Relaxed surfaces of La18Ni12O41 (Cm)

Miller indices refer to the conventional cell with roughly a = 12.3 Å, b = 20.2 Å, c = 7.8 Å, beta = 107.4°. A slab's termination, or an adsorbate's site, needn't be the most stable one. Unless it was free, the lattice is the bulk crystal's, which may come from another functional.

A (010) slab with CO added as an adsorbate (CLa36Ni24O83), relaxed in r2SCAN+U with the first 41 atoms held:
144
Lattice="7.7938 0 0 -3.7165 11.6734 0 0 0 34.1478" pbc="T T F"
O 4.169 0.272 6.538
O 3.525 3.93 6.732
O 0.341 4.36 6.672
O 4.261 7.878 6.748
O 3.799 11.257 6.661
O 0.067 7.686 6.755
La 5.474 2.169 7.013
La 1.811 10.031 7.008
La 1.771 2.393 7.108
La -1.737 6.174 7.091
La -2.176 9.896 7.063
La 1.916 6.016 7.192
O -0.436 2.047 8.316
O 5.772 4.38 8.443
O 1.861 0.441 8.49
O -0.291 9.931 8.489
Ni 3.748 0.127 8.71
Ni 7.657 0.117 8.723
O 2.09 8.324 8.732
Ni -0.092 4.001 8.758
Ni 3.849 4.064 8.823
Ni 3.937 7.919 8.762
Ni 0.062 7.972 8.831
O 4.09 2.013 8.866
O 1.949 11.482 8.92
O 0.276 6 9.049
O 3.501 6.093 9.034
O 1.884 3.702 9.109
O -2.002 7.573 9.071
O 4.292 9.762 9.08
O 0.058 0.437 10.718
La 5.802 1.982 10.733
O -0.119 11.597 10.743
La 1.928 1.936 10.8
O -0.4 3.731 10.757
O 4.254 3.994 10.777
La 1.846 5.688 10.839
La 5.896 5.701 10.758
O 0.157 8.354 10.757
La -1.774 9.842 10.794
La 1.932 9.917 10.77
O 3.916 9.728 12.401
O 1.933 3.918 12.481
O -0.03 5.928 12.51
O 5.717 0.071 12.633
O 3.831 1.959 12.641
O -1.977 7.906 12.552
Ni 7.715 0.057 12.721
Ni 3.891 3.961 12.743
O 3.952 5.995 12.696
O 2.07 7.822 12.686
Ni 0.05 7.89 12.696
Ni 3.803 0.067 12.773
Ni -0.05 3.917 12.768
Ni 3.944 7.877 12.803
O 1.899 0.035 12.897
O 0.097 9.861 13.019
O -0.042 1.964 13.089
O 5.801 3.965 13.122
La 5.737 1.958 14.399
La 1.95 2.068 14.416
La 1.932 5.852 14.374
La -1.861 5.952 14.361
La -1.922 9.804 14.423
La 2.064 9.831 14.419
O -0.039 7.652 14.833
O 3.589 3.883 14.897
O 0.234 4.188 14.928
O 4.052 8.026 14.862
O 3.879 11.426 14.923
O 3.943 0.303 14.966
O 5.693 5.607 16.735
O 2.184 6.026 16.683
O 1.694 9.811 16.736
O -1.588 9.997 16.718
O 1.774 1.893 16.818
O 5.889 2.165 16.803
La -0.041 3.953 17.22
La 3.895 4.01 17.221
La 0.09 7.924 17.204
La 3.787 0.012 17.262
La -0.027 0.121 17.302
La 3.92 7.77 17.283
O 3.948 9.79 18.488
O -1.827 7.8 18.591
O 2.002 4.043 18.745
O 0.048 5.834 18.711
Ni 5.79 2.044 18.859
Ni 1.872 2.05 18.935
Ni 1.95 5.932 18.891
Ni 5.863 5.892 18.945
O 1.901 7.813 18.865
Ni -1.909 9.751 18.898
Ni 2.049 9.796 18.92
O 5.854 0.159 19.035
O 3.906 1.941 18.989
O 1.773 0.086 19.116
O -0.138 2.145 19.067
O 3.863 5.983 19.11
O 5.702 3.899 19.234
O 0.087 9.824 19.191
La 3.732 4.045 20.845
La 0.072 4.082 20.829
La 0.04 7.853 20.783
La -0.02 11.664 20.772
O 1.93 2.442 20.859
O -2.209 9.488 20.913
O 2.46 9.63 20.874
O 1.7 5.921 20.952
O -1.692 6.226 20.955
La 4.056 11.492 20.957
La 3.971 7.747 21.107
O 2.118 0.111 22.525
O 5.409 0.172 22.53
O 6.18 3.862 22.567
O 0.122 9.498 22.628
O -0.141 1.632 22.726
O 3.942 2.34 22.681
O 3.846 5.61 22.721
Ni 5.819 2.003 22.838
Ni 1.846 2.063 22.765
Ni 2.072 9.839 22.778
Ni 5.867 5.879 22.942
Ni -1.902 9.788 22.913
O 1.558 4.015 23.001
Ni 1.915 5.902 23.015
O 2.284 7.828 23.192
O 3.941 10.222 23.151
O 0.04 6.159 23.363
O -2.187 7.826 23.36
La 3.743 0.275 24.385
La 0.037 8.204 24.539
La 3.782 3.887 24.57
La -0.25 3.952 24.561
La 0.169 0.075 24.71
O 1.921 1.848 24.839
O 5.846 2.146 24.856
La 3.909 7.384 24.904
O -1.47 10.26 24.921
O 5.596 5.404 24.995
O 2.409 5.641 25.167
O 1.639 10.361 25.277
C 2.281 9.357 25.83
O 3.452 9.619 26.258

A (010) slab with CO added as an adsorbate (CLa36Ni24O83), relaxed in r2SCAN+U with the first 41 atoms held:
144
Lattice="7.7938 0 0 -3.7165 11.6734 0 0 0 34.1478" pbc="T T F"
O 4.169 0.272 6.538
O 3.525 3.93 6.732
O 0.341 4.36 6.672
O 4.261 7.878 6.748
O 3.799 11.257 6.661
O 0.067 7.686 6.755
La 5.474 2.169 7.013
La 1.811 10.031 7.008
La 1.771 2.393 7.108
La -1.737 6.174 7.091
La -2.176 9.896 7.063
La 1.916 6.016 7.192
O -0.436 2.047 8.316
O 5.772 4.38 8.443
O 1.861 0.441 8.49
O -0.291 9.931 8.489
Ni 3.748 0.127 8.71
Ni 7.657 0.117 8.723
O 2.09 8.324 8.732
Ni -0.092 4.001 8.758
Ni 3.849 4.064 8.823
Ni 3.937 7.919 8.762
Ni 0.062 7.972 8.831
O 4.09 2.013 8.866
O 1.949 11.482 8.92
O 0.276 6 9.049
O 3.501 6.093 9.034
O 1.884 3.702 9.109
O -2.002 7.573 9.071
O 4.292 9.762 9.08
O 0.058 0.437 10.718
La 5.802 1.982 10.733
O -0.119 11.597 10.743
La 1.928 1.936 10.8
O -0.4 3.731 10.757
O 4.254 3.994 10.777
La 1.846 5.688 10.839
La 5.896 5.701 10.758
O 0.157 8.354 10.757
La -1.774 9.842 10.794
La 1.932 9.917 10.77
O 3.916 9.729 12.399
O 1.931 3.915 12.474
O -0.028 5.929 12.52
O -1.983 7.899 12.532
O 5.716 0.072 12.624
Ni 7.716 0.054 12.721
O 3.832 1.96 12.652
Ni 3.888 3.964 12.744
O 3.941 5.997 12.687
O 2.063 7.831 12.703
Ni 0.042 7.893 12.695
Ni 3.804 0.068 12.772
Ni -0.051 3.916 12.768
Ni 3.941 7.878 12.797
O 1.901 0.037 12.908
O 0.092 9.862 13.009
O -0.041 1.962 13.084
O 5.799 3.966 13.126
La 5.748 1.953 14.396
La 1.949 2.073 14.416
La 1.919 5.859 14.374
La -1.869 5.955 14.362
La -1.916 9.796 14.425
La 2.052 9.833 14.419
O -0.08 7.675 14.842
O 3.573 3.904 14.904
O 0.243 4.177 14.929
O 4.066 8.019 14.851
O 3.864 11.426 14.919
O 3.975 0.282 14.972
O 5.72 5.59 16.727
O 2.118 6.119 16.673
O 1.713 9.746 16.743
O -1.613 10.013 16.718
O 1.779 1.839 16.804
O 5.922 2.178 16.796
La -0.059 3.958 17.221
La 3.908 3.995 17.227
La 0.094 7.911 17.227
La 3.778 0.022 17.273
La -0.012 0.119 17.285
La 3.893 7.789 17.251
O 3.941 9.803 18.518
O 1.95 4.027 18.638
O -1.893 7.799 18.563
O 0.042 5.873 18.738
Ni 5.799 2.04 18.85
O 3.921 1.994 18.944
Ni 1.899 2.055 18.95
Ni 1.945 5.907 18.873
Ni 5.856 5.89 18.922
Ni -1.91 9.752 18.881
Ni 2.033 9.8 18.907
O 5.8 0.159 18.968
O 3.857 5.911 19.022
O 1.972 7.798 18.99
O 1.83 0.091 19.128
O -0.125 2.063 19.111
O 5.773 3.892 19.242
O 0.074 9.753 19.177
La 0.086 4.01 20.849
La 0.053 7.774 20.836
La -0.006 11.53 20.808
O 2.011 2.521 20.882
La 3.791 4.081 20.873
O 1.741 5.773 20.904
O -1.805 6.267 20.925
La 3.928 7.815 20.922
O -2.262 9.556 20.892
O 2.408 9.817 20.877
La 4.044 11.534 20.892
O 0.036 9.538 22.531
O 2.128 0.162 22.585
O 5.369 0.251 22.61
O -0.143 1.731 22.573
O 6.15 3.921 22.561
O 3.806 5.651 22.73
Ni 1.915 2.132 22.805
O 2.225 7.85 22.826
Ni 2.001 9.896 22.833
Ni 5.799 2.079 22.876
O 3.948 2.478 22.895
Ni 5.801 5.943 22.916
Ni 1.887 5.957 22.94
Ni -1.946 9.839 22.887
O 1.565 4.086 23.146
O 0.002 6.261 23.157
O 3.916 10.205 23.226
O -2.262 7.877 23.324
La 3.772 0.192 24.455
La -0.088 8.225 24.519
La 0.125 0.332 24.56
La -0.319 4.063 24.582
La 3.667 4.163 24.634
La 3.666 7.92 24.653
O 1.928 1.855 24.882
O 6.114 2.056 24.888
O 1.637 9.823 24.934
O 5.64 5.435 24.974
O -1.495 10.2 24.952
O 2.309 6.061 25.113
C 2.928 9.761 26.782
O 2.573 10.6 27.47

A (010) slab with CO added as an adsorbate (CLa36Ni24O83), relaxed in r2SCAN+U with the first 41 atoms held:
144
Lattice="7.7938 0 0 -3.7165 11.6734 0 0 0 34.1478" pbc="T T F"
O 4.169 0.272 6.538
O 3.525 3.93 6.732
O 0.341 4.36 6.672
O 4.261 7.878 6.748
O 3.799 11.257 6.661
O 0.067 7.686 6.755
La 5.474 2.169 7.013
La 1.811 10.031 7.008
La 1.771 2.393 7.108
La -1.737 6.174 7.091
La -2.176 9.896 7.063
La 1.916 6.016 7.192
O -0.436 2.047 8.316
O 5.772 4.38 8.443
O 1.861 0.441 8.49
O -0.291 9.931 8.489
Ni 3.748 0.127 8.71
Ni 7.657 0.117 8.723
O 2.09 8.324 8.732
Ni -0.092 4.001 8.758
Ni 3.849 4.064 8.823
Ni 3.937 7.919 8.762
Ni 0.062 7.972 8.831
O 4.09 2.013 8.866
O 1.949 11.482 8.92
O 0.276 6 9.049
O 3.501 6.093 9.034
O 1.884 3.702 9.109
O -2.002 7.573 9.071
O 4.292 9.762 9.08
O 0.058 0.437 10.718
La 5.802 1.982 10.733
O -0.119 11.597 10.743
La 1.928 1.936 10.8
O -0.4 3.731 10.757
O 4.254 3.994 10.777
La 1.846 5.688 10.839
La 5.896 5.701 10.758
O 0.157 8.354 10.757
La -1.774 9.842 10.794
La 1.932 9.917 10.77
O 3.917 9.729 12.403
O 1.93 3.914 12.473
O -0.027 5.928 12.525
O -1.986 7.896 12.525
O 5.717 0.073 12.619
Ni 7.717 0.054 12.72
O 3.833 1.962 12.658
Ni 3.888 3.966 12.744
O 3.936 5.997 12.681
O 2.06 7.835 12.708
Ni 0.038 7.894 12.694
Ni 3.804 0.07 12.772
Ni -0.051 3.915 12.768
Ni 3.939 7.877 12.798
O 1.901 0.039 12.912
O 0.09 9.864 13.004
O -0.039 1.962 13.079
O 5.798 3.967 13.127
La 5.755 1.951 14.396
La 1.949 2.079 14.417
La 1.91 5.859 14.373
La -1.874 5.956 14.362
La -1.916 9.794 14.425
La 2.048 9.836 14.417
O -0.093 7.686 14.835
O 3.57 3.922 14.908
O 0.249 4.161 14.931
O 4.068 8.007 14.853
O 3.859 11.432 14.917
O 3.986 0.275 14.969
O 5.754 5.582 16.727
O 2.042 6.149 16.675
O 1.711 9.741 16.74
O -1.62 10.03 16.716
O 1.8 1.829 16.807
O 5.916 2.171 16.798
La -0.061 3.97 17.232
La 3.918 3.978 17.232
La 0.109 7.899 17.221
La 3.781 0.019 17.267
La -0.007 0.126 17.28
La 3.888 7.795 17.255
O 3.942 9.803 18.505
O 1.956 4.033 18.616
O -1.868 7.797 18.555
O 0.035 5.858 18.838
Ni 5.806 2.039 18.854
Ni 1.945 5.91 18.868
O 3.852 5.91 18.94
Ni 5.84 5.885 18.906
Ni -1.91 9.753 18.867
Ni 2.035 9.793 18.911
O 5.821 0.156 18.975
O 3.925 1.981 18.971
Ni 1.899 2.063 18.955
O 1.958 7.797 18.99
O 1.822 0.091 19.139
O -0.122 2.082 19.106
O 5.768 3.892 19.226
O 0.075 9.776 19.166
La -0.122 7.805 20.816
La 0.038 11.566 20.785
O 1.985 2.557 20.874
La 0.088 4.036 20.877
La 3.818 4.087 20.887
O 1.881 5.788 20.902
O -1.951 6.245 20.916
O -2.249 9.475 20.872
O 2.435 9.784 20.881
La 4.077 11.517 20.877
La 3.846 7.785 20.958
O 2.123 0.12 22.498
O 6.093 3.918 22.512
O 0.059 9.534 22.519
O 5.408 0.246 22.587
O -0.157 1.744 22.553
Ni 1.889 2.103 22.781
Ni 5.782 2.082 22.828
O 3.921 2.407 22.814
Ni 2.011 9.898 22.823
O 3.765 5.558 22.895
Ni 1.906 5.94 22.872
Ni 5.775 5.914 22.926
Ni -1.913 9.804 22.855
O 0.035 6.281 22.98
O 2.306 7.82 23.044
O 1.574 4.098 23.151
O 3.947 10.224 23.203
O -2.25 7.841 23.281
La 3.692 0.062 24.41
La -0.055 0.427 24.534
La 3.891 3.934 24.635
La 0.094 8.155 24.555
La -0.205 4.141 24.681
La 3.898 8.345 24.709
O 1.848 1.718 24.82
O 5.949 2.152 24.863
O 5.677 5.37 24.945
O 1.683 10 24.874
O -1.585 10.018 24.96
C 1.448 6.007 25.807
O 2.158 7.065 25.995
O 1.955 4.851 26.067
